Relaxed structures: amorphous SiO2/HfO2 with an oxide layer of 75% Li and 25% Mg

Each slab has the added oxide between SiO2 below and HfO2 above. Learned potentials melted, quenched and relaxed it. DFT then relaxed only its middle, for up to 12 steps.

A slab (Hf24Li6Mg2O101Si24), relaxed in r2SCAN:
157
Lattice="10.5 0 0 0 10.5 0 0 0 28" pbc="T T F"
O 8.038 7.598 5.477
O 9.515 9.741 5.499
O 1.297 8.131 5.562
O 1.598 0.231 5.727
O 1.614 5.299 5.679
O 8.597 4.931 5.862
O 2.584 2.646 5.976
O 6.602 9.758 5.956
Si 8.099 9.102 6.106
Si 0.568 9.525 6.06
O 4.185 0.449 6.437
Si 8.619 6.443 6.441
Si 1.216 6.733 6.403
O 0.085 3.268 6.474
Si 1.607 3.85 6.484
Si 2.69 1.112 6.559
O 10.165 6.702 6.842
Si 9.147 3.828 6.938
O 7.977 2.748 7.104
Si 5.559 10.349 7.095
O 2.138 6.81 7.738
O 8.351 9.051 7.718
O 0.426 9.484 7.686
O 6.371 1.012 7.842
O 7.773 6.522 7.813
O 2.039 4.202 8.003
O 2.243 1.185 8.129
O 9.152 0.88 8.304
Si 7.746 1.691 8.299
O 5.19 9.317 8.327
O 9.245 4.48 8.446
Si 9.56 9.828 8.474
Si 2.451 5.575 8.751
Si 8.066 5.465 8.994
O 4.051 5.562 8.996
O 6.657 4.666 9.073
Si 2.645 1.285 9.747
O 4.145 0.738 9.793
O 1.238 5.697 9.822
O 7.484 2.115 9.85
Si 5.371 5.22 9.904
Li 0.738 7.762 9.919
O 9.803 9.23 9.934
Si 4.901 9.797 9.889
O 8.466 6.13 10.423
O 2.714 2.766 10.479
O 5.951 6.607 10.594
O 6.306 10.322 10.586
O 1.696 0.308 10.672
O 4.129 8.717 10.726
O 5.037 4 10.929
Si 7.136 1.11 11.082
Si 7.371 6.956 11.332
Si 9.199 9.52 11.436
O 3.012 5.271 11.519
Si 1.434 5.713 11.461
O 8.559 0.489 11.594
Si 3.558 3.714 11.558
O 8.042 8.411 11.57
O 1.275 7.294 11.673
Mg 3.046 8.014 12.097
Si 1.317 0.07 12.281
O 6.533 1.885 12.366
O 10.497 9.554 12.369
O 0.653 4.808 12.511
O 0.868 1.445 12.904
O 7.12 6.558 12.85
O 3.368 3.24 13.081
O 2.513 9.776 13.094
Mg 1.385 3.203 13.416
O 6.207 4.241 13.561
Si 6.786 2.713 13.744
Li 0.837 6.425 13.79
Li 9.795 1.51 13.881
O 2.732 7.144 13.907
O 8.359 2.816 14.142
Si 6.689 5.707 14.111
Li 4.422 4.094 14.586
O 5.907 2.104 14.948
Hf 2.69 8.696 14.924
Li 4.724 0.626 14.97
O 0.345 2.758 15.129
O 7.967 5.617 15.091
O 5.559 6.204 15.14
O 0.161 5.552 15.321
O 4.636 9.127 15.438
O 0.774 9.243 15.399
Hf 9.255 4.096 15.538
O 7.385 0.419 16.676
O 2.198 0.615 16.8
O 2.317 4.104 16.796
O 5.086 4.06 16.803
O 2.107 7.563 16.815
O 4.916 0.714 16.901
O 7.62 3.924 16.865
Hf 6.452 5.668 16.935
Hf 6.025 9.392 16.935
Hf 1.065 2.403 16.984
O 7.337 7.71 17.035
Hf 6.155 2.331 17.116
Hf 0.873 5.746 17.13
Hf 0.672 9.589 17.272
O 10.226 3.922 17.425
O 10.22 0.908 17.559
O 9.812 6.607 17.941
O 4.701 6.116 18.11
O 9.402 8.976 18.189
Hf 3.64 4.168 18.317
O 4.516 9.19 18.291
Hf 8.422 0.414 18.391
Hf 3.519 0.654 18.362
Si 8.475 7.486 18.366
Hf 3.359 7.574 18.426
O 4.652 2.411 18.622
Li 8.659 4.171 18.596
O 7.384 2.139 18.771
O 2.123 2.367 18.791
O 2.161 5.81 18.833
O 7.487 6.094 18.785
O 2.022 9.371 18.82
O 7.071 9.464 18.869
O 3.264 0.611 20.466
O 8.514 0.61 20.47
O 3.261 4.111 20.468
O 8.513 4.11 20.472
O 3.264 7.611 20.465
O 8.515 7.609 20.47
O 0.735 0.61 20.658
O 5.986 0.611 20.663
O 0.734 4.111 20.663
O 5.984 4.109 20.662
O 0.735 7.611 20.662
O 5.988 7.609 20.661
Hf 1.849 2.362 20.949
Hf 1.849 5.862 20.949
Hf 1.851 9.361 20.947
Hf 7.101 2.361 20.955
Hf 7.1 5.859 20.953
Hf 7.102 9.36 20.952
Hf 4.514 7.609 22.049
Hf 4.514 0.609 22.052
Hf 9.766 0.609 22.053
Hf 4.513 4.108 22.053
Hf 9.764 4.11 22.056
Hf 9.765 7.61 22.055
O 3.218 2.362 22.424
O 8.47 2.362 22.429
O 3.217 5.865 22.423
O 8.468 5.862 22.428
O 3.219 9.364 22.422
O 8.469 9.363 22.427
O 0.412 2.359 22.476
O 5.66 2.359 22.479
O 0.411 5.861 22.477
O 5.659 5.858 22.475
O 0.412 9.361 22.475
O 5.66 9.359 22.475

A slab (Hf24Li6Mg2O101Si24), relaxed in r2SCAN:
157
Lattice="10.5 0 0 0 10.5 0 0 0 27" pbc="T T F"
O 3.55 8.438 5.004
O 6.117 7.909 5.065
O 8.722 7.001 5.237
O 0.806 8.001 5.198
O 2.307 5.9 5.445
Si 2.321 7.546 5.626
O 5.354 0.035 5.663
O 6.654 5.325 5.706
Si 4.986 8.916 5.691
Si 7.18 6.887 5.796
O 6.625 2.439 6.068
Si 10.06 7.42 6.102
O 7.717 10.283 6.532
Si 6.469 0.862 6.588
O 0.992 3.598 6.639
Si 6.401 3.985 6.649
Si 1.484 5.181 6.694
O 0.138 6.085 6.863
O 4.889 4.062 7.218
O 2.421 7.739 7.241
O 9.618 8.591 7.154
O 7.299 7.582 7.282
O 4.834 8.659 7.297
Si 8.091 9.01 7.519
O 7.447 4.266 7.848
O 2.571 5.163 7.919
Si 1.266 2.675 7.974
O 0.709 1.144 8.086
Si 3.432 8.661 8.091
O 2.777 10.134 8.084
O 6.251 1.048 8.213
O 2.889 2.609 8.165
Si 3.678 4.028 8.285
O 7.62 9.457 9.011
Si 1.802 0.289 9.192
O 8.683 6.079 9.22
O 0.643 3.507 9.296
Si 7.513 4.971 9.289
Si 6.756 0.243 9.516
O 3.429 7.97 9.533
O 6.126 5.739 9.712
O 4.109 4.21 9.823
Li 9.15 2.593 9.906
O 0.758 9.892 10.005
O 1.906 5.751 10.344
O 5.435 0.049 10.415
O 2.845 0.772 10.396
O 7.846 1.114 10.363
O 7.886 3.854 10.352
O 10.223 7.646 10.389
Si 1 4.435 10.643
Si 4.986 5.238 10.732
Si 9.266 6.412 10.699
Si 2.787 7.063 10.719
O 10.13 5.075 11.206
Si 0.508 8.792 11.179
Si 4.188 0.609 11.347
O 4.12 6.44 11.403
O 1.933 8.087 11.642
O 1.527 3.376 11.736
O 8.159 6.491 11.821
Si 7.877 1.238 11.999
O 4.481 2.102 11.972
O 5.574 4.488 12.026
Mg 7.899 4.506 12.193
O 9.387 1.743 12.327
O 10.164 9.334 12.396
O 6.981 2.506 12.46
O 4.194 10.126 12.628
O 7.477 10.389 12.724
Si 5.495 3.055 12.809
Si 1.593 3.344 13.384
Li 7.841 6.711 13.596
Mg 5.899 9.63 13.576
Li 2.906 0.159 13.881
O 2.441 4.586 13.876
Si 9.673 1.923 13.962
O 2.238 1.956 14.008
O 0.034 3.298 13.99
O 7.476 4.942 13.983
Hf 9.18 9.45 14.128
O 7.361 8.376 14.259
O 5.309 3.273 14.393
Li 3.15 6.137 14.439
O 0.015 0.638 14.517
O 8.236 1.703 14.651
Li 3.518 3.301 14.732
O 10.462 8.3 15.005
Hf 6.546 4.929 15.629
O 5.718 10.116 15.607
O 5.303 6.714 15.694
O 2.791 10.075 15.845
Hf 1.493 1.404 16.087
O 2.523 6.782 16.1
O 8.256 9.974 16.078
Hf 7.002 1.226 16.232
O 7.839 6.511 16.165
Hf 6.667 8.236 16.243
O 2.62 3.095 16.294
Hf 1.406 8.485 16.432
O 7.41 3.244 16.461
Li 1.516 4.725 16.68
O 10.43 2.326 16.759
O 0.583 10.321 17.071
O 5.033 4.701 17.166
O 5.209 1.488 17.347
O 10.232 4.936 17.264
Hf 3.958 6.56 17.478
Hf 4.051 10.167 17.503
O 5.129 8.41 17.613
Hf 3.918 3.149 17.737
Hf 9.037 3.326 17.679
Hf 9.113 6.475 17.706
O 10.408 8.043 17.737
Hf 9.327 9.877 17.773
O 8.093 1.229 18.025
O 2.697 1.252 18.078
O 7.852 8.355 18.089
O 2.677 8.471 18.108
O 2.748 4.928 18.209
O 7.853 4.948 18.276
O 3.846 3.121 19.796
O 9.095 3.119 19.794
O 3.847 6.61 19.794
O 9.095 6.615 19.794
O 3.849 10.111 19.79
O 9.102 10.113 19.794
O 1.316 3.114 19.985
O 6.567 3.115 19.988
O 1.317 6.613 19.985
O 6.568 6.613 19.99
O 1.322 10.114 19.992
O 6.572 10.112 19.982
Hf 2.433 1.365 20.275
Hf 7.685 1.365 20.27
Hf 2.436 4.864 20.276
Hf 7.685 4.864 20.276
Hf 2.436 8.362 20.272
Hf 7.688 8.363 20.276
Hf 5.098 3.114 21.381
Hf 10.347 3.114 21.379
Hf 5.099 6.612 21.382
Hf 10.35 6.613 21.379
Hf 5.101 10.111 21.374
Hf 10.348 10.113 21.381
O 3.802 1.366 21.745
O 9.049 1.367 21.747
O 3.805 8.364 21.744
O 0.992 1.365 21.804
O 6.243 1.361 21.795
O 0.997 4.861 21.802
O 3.803 4.871 21.755
O 6.247 4.86 21.806
O 9.054 4.871 21.752
O 0.998 8.361 21.802
O 6.248 8.365 21.802
O 9.056 8.366 21.751

A slab (Hf24Li6Mg2O101Si24), relaxed in r2SCAN:
157
Lattice="10.5 0 0 0 10.5 0 0 0 28" pbc="T T F"
O 10.174 3.996 5.457
O 0.719 6.55 5.525
O 10.313 9.225 5.618
O 9.475 1.37 5.849
O 7.575 3.194 5.759
O 2.319 4.42 5.836
O 6.128 1.006 5.935
O 4.923 3.544 6.11
Si 0.816 5 6.09
Si 9.132 2.937 6.166
Si 0.765 8.012 6.229
O 2.261 8.677 6.289
Si 6.217 2.586 6.436
O 4.152 6.164 6.378
Si 10.264 0.127 6.502
O 5.412 8.695 6.512
Si 3.755 4.588 6.609
O 3.888 0.28 6.689
O 1.303 0.606 6.718
Si 5.433 10.312 6.83
Si 2.505 10.096 7.091
Si 4.936 7.294 7.255
O 0.504 5.069 7.688
O 6.242 6.45 7.702
O 9.269 3.171 7.77
O 0.287 7.834 7.773
O 9.679 10.195 7.965
O 6.409 2.52 8.062
O 8.171 8.088 8.123
O 3.454 4.271 8.172
O 6.099 10.469 8.312
Si 9.619 8.668 8.523
Si 9.75 4.507 8.555
O 4.032 7.667 8.559
O 8.523 5.543 8.681
Si 7.463 6.754 8.694
O 2.544 9.824 8.683
Si 6.594 1.3 9.123
Li 3.764 5.748 9.458
Si 3.959 3.206 9.645
Si 3.088 8.583 9.56
O 4.928 1.887 9.709
O 10.286 3.927 9.949
O 2.397 2.808 10.021
O 2.087 7.324 9.962
O 9.846 8.708 10.128
O 7.722 1.155 10.195
O 6.876 6.981 10.165
O 4.516 4.404 10.568
Si 1.144 3.479 10.829
Li 9.286 2.161 10.86
O 3.679 9.235 10.866
O 1.72 4.966 11.238
Si 1.736 6.548 11.341
Si 6.92 7.392 11.724
Si 9.861 8.312 11.7
Li 7.299 0.193 11.808
O 0.476 2.519 11.886
O 0.348 7.066 11.938
O 5.97 8.603 12.075
O 8.403 7.859 12.155
O 2.978 6.968 12.318
Mg 5.179 4.127 12.444
O 6.63 6.017 12.562
O 5.944 2.418 12.662
O 10.268 9.51 12.702
Hf 4.127 9.142 12.796
O 2.271 9.533 13.499
O 3.636 4.733 13.621
O 4.825 0.215 13.669
O 7.427 0.428 13.661
Li 0.363 2.249 13.694
Si 6.086 1.305 13.778
Si 3.405 6.285 13.752
Si 0.77 9.701 13.981
Si 7.112 5.757 14.146
O 8.561 5.088 14.234
O 4.462 7.465 14.177
O 6 4.637 14.479
O 0.32 0.526 14.778
Li 2.223 4.109 14.801
O 2.192 6.448 14.831
Li 7.78 9.511 14.761
O 0.495 3.679 14.915
O 6.922 7.135 15.015
O 0.615 8.464 15.127
O 5.92 1.955 15.319
Hf 9.478 4.296 15.799
Si 1.954 7.747 15.756
Hf 5.349 4.011 16.24
Hf 5.353 7.668 16.166
O 3.224 8.708 16.185
O 8.901 2.369 16.485
O 3.712 2.644 16.49
O 8.738 9.503 16.519
O 5.844 9.584 16.506
O 4.351 5.865 16.629
Hf 10.13 0.663 16.742
O 9.508 6.096 16.754
O 7.131 4.762 16.866
Hf 5.189 1.005 16.973
Mg 10.112 7.991 17.029
O 1.533 7.209 17.235
O 1.05 1.679 17.548
O 0.742 9.601 17.614
O 5.945 2.747 17.735
O 1.595 4.459 17.706
O 6.603 7.475 17.814
Hf 2.516 2.763 18.096
Hf 8.07 5.985 18.135
Hf 7.544 9.336 18.107
Hf 7.849 2.412 18.232
Hf 2.908 5.859 18.166
Hf 2.575 9.364 18.168
O 3.645 0.59 18.378
O 6.595 0.592 18.369
O 9.065 0.724 18.613
O 8.901 4.149 18.707
O 3.964 4.243 18.736
O 3.73 7.756 18.686
O 9.018 7.818 18.692
O 2.616 2.467 20.299
O 7.867 2.469 20.303
O 2.608 5.953 20.302
O 7.858 5.953 20.304
O 2.615 9.457 20.301
O 7.867 9.457 20.302
O 5.141 2.462 20.496
O 10.39 2.459 20.494
O 5.134 5.961 20.503
O 10.384 5.955 20.498
O 5.137 9.458 20.497
O 10.391 9.454 20.49
Hf 4.026 0.712 20.785
Hf 9.277 0.706 20.784
Hf 4.02 4.21 20.789
Hf 9.267 4.206 20.789
Hf 4.02 7.708 20.789
Hf 9.272 7.704 20.786
Hf 1.358 2.458 21.881
Hf 6.609 2.461 21.886
Hf 1.353 5.954 21.885
Hf 6.604 5.959 21.889
Hf 1.357 9.454 21.881
Hf 6.607 9.458 21.883
O 2.648 0.71 22.25
O 0.21 0.704 22.309
O 5.46 0.71 22.311
O 7.9 0.711 22.25
O 0.203 4.205 22.315
O 2.644 4.207 22.259
O 5.453 4.21 22.318
O 7.894 4.21 22.265
O 0.206 7.707 22.314
O 2.645 7.706 22.256
O 5.456 7.713 22.319
O 7.897 7.706 22.255

A slab (Hf24Li6Mg2O101Si24), relaxed in r2SCAN:
157
Lattice="10.5 0 0 0 10.5 0 0 0 28" pbc="T T F"
O 3.506 0.895 5.456
O 6.03 0.002 5.583
O 0.724 1.404 5.606
O 8.492 1.073 5.684
O 3.828 8.836 5.895
Si 4.524 10.298 6.119
Si 2.151 1.126 6.339
Si 7.138 0.727 6.529
Si 9.848 1.529 6.463
O 7.426 4.479 6.512
O 1.508 7.546 6.456
O 4.62 3.964 6.568
O 1.972 4.996 6.665
O 9.909 5.659 6.746
O 9.697 3.078 6.87
Si 2.565 8.672 6.939
O 6.497 2.115 7.099
Si 0.924 6.165 7.13
O 1.912 10.171 7.06
O 2.488 2.455 7.234
Si 6.124 3.7 7.171
Si 3.104 3.962 7.235
Si 8.919 4.444 7.218
O 7.571 10.186 7.712
O 4.598 0.019 7.757
O 9.974 0.565 7.776
O 3.237 8.404 8.413
Si 8.942 10.105 8.594
O 6.092 4.233 8.714
O 3.309 4.565 8.7
O 0.801 6.593 8.699
O 8.658 4.427 8.836
O 9.435 8.549 8.829
Si 4.135 9.627 9.042
Li 1.107 0.528 9.073
Si 0.328 7.981 9.548
Si 4.74 4.756 9.556
O 5.38 8.851 9.778
O 1.084 9.349 9.799
O 4.784 6.316 9.944
O 8.521 0.225 9.989
O 3.58 0.079 10.182
O 1.672 1.849 10.31
Si 8.864 4.099 10.381
O 9.218 2.564 10.643
Si 5.396 7.569 10.785
Li 1.173 3.482 10.914
O 4.696 3.89 10.897
O 10.236 4.853 10.888
O 0.193 7.407 11.101
Si 2.68 1.004 11.169
O 7.628 4.634 11.233
Si 8.577 1.202 11.273
O 6.877 7.138 11.258
Li 0.298 9.73 11.75
Si 10.287 6.101 11.946
Li 5.507 0.656 11.989
O 7.166 1.514 12.009
O 3.851 1.778 12.033
Si 7.401 5.929 12.222
O 4.587 7.909 12.15
O 1.935 0.116 12.312
Si 4.002 3.394 12.277
O 2.476 4.052 12.286
O 9.394 0.437 12.406
O 8.89 6.407 12.66
O 0.6 5.545 13.218
O 6.179 9.768 13.201
O 6.634 5.467 13.501
O 4.711 3.766 13.623
Si 5.011 8.717 13.551
Si 1.996 4.807 13.694
Hf 7.706 0.616 13.874
Si 2.225 10.223 13.874
Li 6.645 3.487 13.955
O 3.665 9.543 13.967
O 2.898 6.049 14.124
O 1.044 9.074 14.051
Mg 4.877 5.66 14.318
O 8.624 2.279 14.605
Li 9.736 5.553 14.733
O 5.329 7.641 14.705
O 8.913 9.736 14.691
O 1.703 3.716 14.819
O 2.053 0.921 14.914
O 6.117 1.503 14.886
Si 10.236 8.905 14.977
O 9.799 7.351 15.24
Mg 2.695 6.883 15.9
Hf 1.847 2.34 16.305
O 10.107 4.382 16.313
O 4.367 5.75 16.265
O 7.005 3.795 16.405
Hf 8.87 2.771 16.477
O 0.096 9.22 16.546
Hf 5.621 2.267 16.601
O 3.723 3.071 16.656
O 3.633 8.439 16.686
O 7.035 8.934 16.666
O 7.294 6.432 16.766
Hf 5.469 7.468 16.869
Hf 8.775 7.808 16.983
O 10.471 1.62 17.061
O 7.566 1.409 17.36
O 1.964 5.957 17.475
O 5.112 0.644 17.683
O 2.227 0.76 17.658
Hf 3.689 4.776 17.956
Hf 7.04 4.936 18.126
Hf 0.257 5.032 18.082
Hf 3.562 9.82 18.09
Hf 6.945 10.23 18.148
Hf 0.392 10.372 18.127
O 9.421 6.515 18.269
O 1.834 3.61 18.475
O 5.47 3.565 18.526
O 8.83 3.775 18.541
O 5.332 6.117 18.456
O 8.895 9.308 18.506
O 5.389 8.809 18.621
O 1.783 8.973 18.667
O 0.136 4.843 20.222
O 3.622 4.844 20.222
O 7.126 4.843 20.218
O 0.135 10.094 20.225
O 3.63 10.092 20.229
O 7.134 10.093 20.231
O 0.136 2.317 20.424
O 3.633 2.316 20.422
O 7.138 2.317 20.419
O 0.13 7.568 20.417
O 3.629 7.567 20.423
O 7.131 7.567 20.414
Hf 1.884 3.434 20.71
Hf 5.383 3.433 20.703
Hf 8.887 3.431 20.706
Hf 1.879 8.684 20.71
Hf 5.381 8.684 20.713
Hf 8.882 8.684 20.709
Hf 0.136 0.845 21.813
Hf 3.635 0.847 21.813
Hf 7.136 0.85 21.813
Hf 0.13 6.098 21.807
Hf 3.627 6.095 21.807
Hf 7.128 6.097 21.802
O 1.886 1.996 22.24
O 5.387 1.996 22.233
O 8.885 1.997 22.24
O 1.88 4.804 22.184
O 5.377 4.804 22.172
O 8.88 4.806 22.173
O 1.876 7.247 22.237
O 5.381 7.244 22.235
O 8.877 7.246 22.234
O 1.882 10.053 22.185
O 5.384 10.054 22.186
O 8.889 10.054 22.183

A slab (Hf24Li6Mg2O101Si24), relaxed in r2SCAN:
157
Lattice="10.5 0 0 0 10.5 0 0 0 28" pbc="T T F"
O 4.682 3.587 5.476
O 3.889 1.062 5.56
O 7.399 4.626 5.588
O 5.248 6.187 5.554
O 4.439 8.883 5.65
O 2.062 2.992 5.913
O 0.279 1.008 5.993
Si 5.783 4.693 5.971
Si 3.622 2.554 6.199
O 9.86 3.636 6.164
O 8.658 9.953 6.249
O 9.553 6.292 6.322
Si 5.192 7.603 6.348
Si 4.602 10.347 6.358
O 6.201 0.14 6.525
Si 0.587 2.57 6.485
Si 8.778 4.847 6.489
O 6.732 8.081 6.625
O 0.325 8.695 6.76
Si 10.162 10.208 6.79
Si 7.301 9.563 7.028
Si 10.303 7.266 7.414
O 5.727 4.439 7.564
O 4.367 7.405 7.719
O 3.867 2.398 7.819
O 4.069 10.345 7.903
O 8.222 4.952 8.035
O 1.017 6.368 8.03
O 0.714 2.523 8.101
O 10.142 0.188 8.344
O 7.586 9.566 8.63
Si 6.739 4.906 8.722
O 9.318 7.638 8.658
Si 4.22 1.172 8.845
Si 10.347 1.604 9.112
Si 4.479 6.776 9.192
O 8.959 2.315 9.432
O 3.235 5.8 9.411
O 5.934 6.102 9.373
Li 2.045 3.362 9.475
Si 1.607 6.098 9.535
O 5.6 1.362 9.617
Si 8.43 8.604 9.65
O 6.854 3.798 9.888
O 3.08 1.266 9.977
O 1.084 4.771 10.22
O 4.594 8.018 10.221
O 1.395 7.504 10.315
O 0.689 1.402 10.479
O 7.317 7.822 10.537
Si 8.026 2.95 10.583
O 9.328 9.436 10.699
Si 2.056 0.802 11.159
Si 5.96 1.004 11.175
Si 5.883 8.342 11.175
O 6.089 9.937 11.255
O 7.371 1.757 11.48
O 8.864 3.926 11.548
O 2.195 9.731 11.461
Si 1.679 8.177 11.767
Li 0.55 4.824 11.969
O 4.897 1.469 12.262
Si 9.597 9.463 12.341
O 2.365 1.702 12.505
O 2.634 7.15 12.569
O 5.575 7.765 12.62
O 0.297 8.372 12.576
O 9.971 0.415 12.861
Si 8.513 4.743 12.929
O 7.253 5.7 12.882
O 4.119 3.796 13.073
O 8.252 8.976 13.103
Si 3.828 2.208 13.227
O 9.88 5.479 13.32
Li 8.245 0.93 13.53
Li 0.735 1.422 13.639
Hf 3.226 5.521 13.584
O 1.622 4.512 13.678
Hf 7.195 7.473 13.819
O 8.433 3.628 14.111
O 3.847 1.675 14.746
Hf 0.042 4.317 14.942
O 7.155 1.364 14.955
O 0.201 2.355 15.188
O 3.611 6.053 15.418
O 8.349 6.982 15.363
O 5.812 7.387 15.352
Hf 7.356 3.056 15.742
Si 4.416 7.186 16.246
O 6.033 4.586 16.299
O 1.259 4.936 16.377
O 8.92 4.731 16.499
O 9.151 10.176 16.535
O 5.547 10.1 16.562
Hf 4.052 0.979 16.657
O 1.996 0.455 16.763
Mg 7.296 0.512 16.78
Hf 0.064 1.086 16.794
Hf 7.229 6.287 16.796
O 3.512 8.371 16.828
O 5.826 2.175 17.205
O 8.56 2.203 17.192
Li 0.267 6.368 17.191
O 5.301 6.892 17.631
O 3.398 2.689 17.739
O 0.353 8.021 17.808
O 7.604 7.794 18.036
Mg 2.033 9.128 17.986
O 0.516 2.652 18.09
Hf 5.296 3.886 18.1
Hf 1.974 4.162 18.063
Hf 5.578 8.992 18.203
Hf 9.253 9.012 18.176
Hf 9.219 3.792 18.271
Li 2.06 1.353 18.618
O 7.269 4.785 18.586
O 3.699 5.07 18.636
O 3.882 10.348 18.615
O 0.19 0.041 18.674
O 0.208 5.141 18.707
O 7.203 10.247 18.657
O 2.009 3.866 20.297
O 5.507 3.866 20.296
O 9.003 3.868 20.299
O 2.018 9.116 20.293
O 5.519 9.116 20.298
O 9.014 9.118 20.294
O 2.011 1.145 20.487
O 5.512 1.144 20.494
O 9.011 1.148 20.491
O 2.012 6.395 20.491
O 5.514 6.395 20.493
O 9.013 6.395 20.492
Hf 0.261 0.033 20.773
Hf 3.761 0.031 20.777
Hf 7.262 0.031 20.78
Hf 0.261 5.282 20.78
Hf 3.762 5.282 20.778
Hf 7.261 5.28 20.781
Hf 2.009 2.617 21.88
Hf 5.508 2.619 21.882
Hf 9.008 2.618 21.884
Hf 2.015 7.869 21.879
Hf 5.516 7.869 21.883
Hf 9.015 7.869 21.88
O 0.264 9.164 22.246
O 0.261 1.47 22.304
O 3.756 1.474 22.303
O 7.26 1.471 22.308
O 0.254 3.913 22.253
O 3.757 3.916 22.254
O 7.252 3.913 22.257
O 0.266 6.722 22.307
O 3.764 6.725 22.303
O 7.266 6.721 22.308
O 3.766 9.167 22.254
O 7.267 9.165 22.256

A slab (Hf24Li6Mg2O101Si24), relaxed in r2SCAN:
157
Lattice="10.5 0 0 0 10.5 0 0 0 28" pbc="T T F"
O 6.337 0.711 5.526
O 6.951 3.549 5.456
O 4.456 2.57 5.827
O 8.089 6.135 5.782
O 9.718 8.455 5.839
Si 6.037 2.273 5.968
O 7.079 8.586 6.008
O 1.895 8.942 5.99
O 0.237 0.528 6.133
Si 7.242 4.876 6.429
Si 8.378 7.651 6.374
Si 0.393 9.435 6.432
Si 6.135 9.835 6.448
O 2.039 2.406 6.464
O 3.613 6.975 6.518
O 4.548 9.423 6.498
O 5.799 5.492 6.822
Si 3.227 8.515 6.846
Si 0.662 1.818 7.039
O 9.952 2.892 6.954
Si 3.451 2.865 7.083
O 3.433 4.455 7.365
Si 4.321 5.8 7.388
O 6.229 2.314 7.566
O 8.01 4.345 7.773
O 6.647 10.227 7.945
O 8.595 7.397 7.961
O 0.296 9.447 8.045
Si 8.977 3.139 8.237
O 2.76 8.645 8.419
O 3.767 2.085 8.5
Si 6.831 1.205 8.566
O 0.946 1.65 8.65
O 8.358 1.677 8.668
O 4.397 6.359 8.885
Si 1.286 8.733 9.107
O 0.512 7.299 9.284
Si 9.371 7.367 9.363
O 9.875 3.489 9.574
Si 0.616 2.51 9.966
Si 3.51 2.741 10.017
O 9.028 8.806 10.033
O 6.255 1.218 10.088
O 1.972 3.322 10.241
O 4.379 4.108 10.253
Si 4.117 5.711 10.347
O 8.857 6.202 10.378
O 1.447 9.649 10.438
O 2.611 6.184 10.718
Li 3.603 10.165 10.83
O 3.771 1.558 11.013
O 6.599 8.41 11.01
O 0.297 1.478 11.222
O 5.138 6.322 11.443
Si 8.112 8.867 11.356
Si 6.809 1.156 11.626
O 7.962 10.458 11.639
Si 0.956 0.019 11.748
Si 9.204 6.243 11.995
Si 5.454 7.825 12.003
O 7.701 2.39 12.126
O 0.305 5.795 12.071
Si 1.854 6.309 12.146
O 4.174 8.796 12.064
O 8.795 7.792 12.401
O 2.295 0.205 12.628
O 1.706 7.797 12.699
O 10.296 9.954 12.691
O 5.751 0.77 12.81
Mg 9.143 1.189 12.821
Li 7.207 4.053 12.752
Mg 3.856 1.464 12.944
O 8.603 5.199 13.034
O 2.723 5.392 13.135
Li 10.383 4.52 13.43
O 6.083 7.743 13.486
O 4.023 3.127 13.812
Hf 2.842 9.001 13.761
O 1.421 3.479 14.099
Si 2.95 4.204 14.23
O 8.105 0.047 14.273
O 10.301 1.423 14.405
O 4.066 0.013 14.778
Hf 6.248 0.285 14.826
Hf 9.903 9.724 14.841
O 3.687 7.552 14.936
O 1.408 9.491 15.082
Si 0.711 2.493 15.172
Li 8.696 6.252 15.439
Hf 5.686 7.381 15.378
O 8.845 8.184 15.564
O 3.186 4.863 15.674
O 6.828 5.831 15.715
O 6.628 1.863 15.872
O 6.356 9.121 16.13
O 1.717 1.729 16.215
O 10.341 3.371 16.19
O 0.891 6.252 16.225
Hf 3.1 0.245 16.629
Li 8.571 3.476 16.577
Hf 2.859 6.635 16.595
O 9.941 10.042 16.982
O 2.828 8.833 17.132
O 4.832 6.543 17.169
O 8.69 5.241 17.353
Hf 8.257 8.784 17.435
O 4.738 0.728 17.519
Hf 6.635 5.564 17.718
Hf 6.643 1.74 17.841
O 8.777 2.028 17.762
Hf 0.226 2.026 17.926
Hf 0.062 5.581 17.89
Hf 0.9 8.867 17.987
O 9.786 7.627 18.119
Li 5.407 9.399 18.252
O 1.606 0.31 18.371
O 6.671 3.676 18.378
O 1.104 3.771 18.422
O 7.129 7.371 18.398
O 7.233 10.388 18.399
O 1.784 6.99 18.452
O 0.44 1.95 20.076
O 5.689 1.95 20.083
O 5.69 5.45 20.083
O 0.44 5.451 20.077
O 0.441 8.949 20.078
O 5.691 8.949 20.082
O 2.968 1.945 20.278
O 8.216 1.945 20.278
O 2.968 5.445 20.276
O 8.216 5.446 20.277
O 2.969 8.945 20.274
O 8.218 8.944 20.278
Hf 1.856 0.195 20.562
Hf 7.105 0.194 20.567
Hf 1.855 3.695 20.561
Hf 7.104 3.695 20.567
Hf 1.855 7.195 20.56
Hf 7.104 7.195 20.567
Hf 4.441 1.944 21.667
Hf 9.693 1.944 21.662
Hf 4.44 5.444 21.667
Hf 9.692 5.445 21.663
Hf 4.44 8.943 21.665
Hf 9.693 8.943 21.664
O 0.487 0.199 22.034
O 5.736 0.197 22.039
O 0.487 3.696 22.033
O 5.736 3.697 22.041
O 0.488 7.198 22.035
O 5.736 7.198 22.041
O 3.295 0.194 22.089
O 8.547 0.194 22.09
O 3.295 3.696 22.089
O 8.547 3.695 22.089
O 3.294 7.195 22.088
O 8.547 7.194 22.091
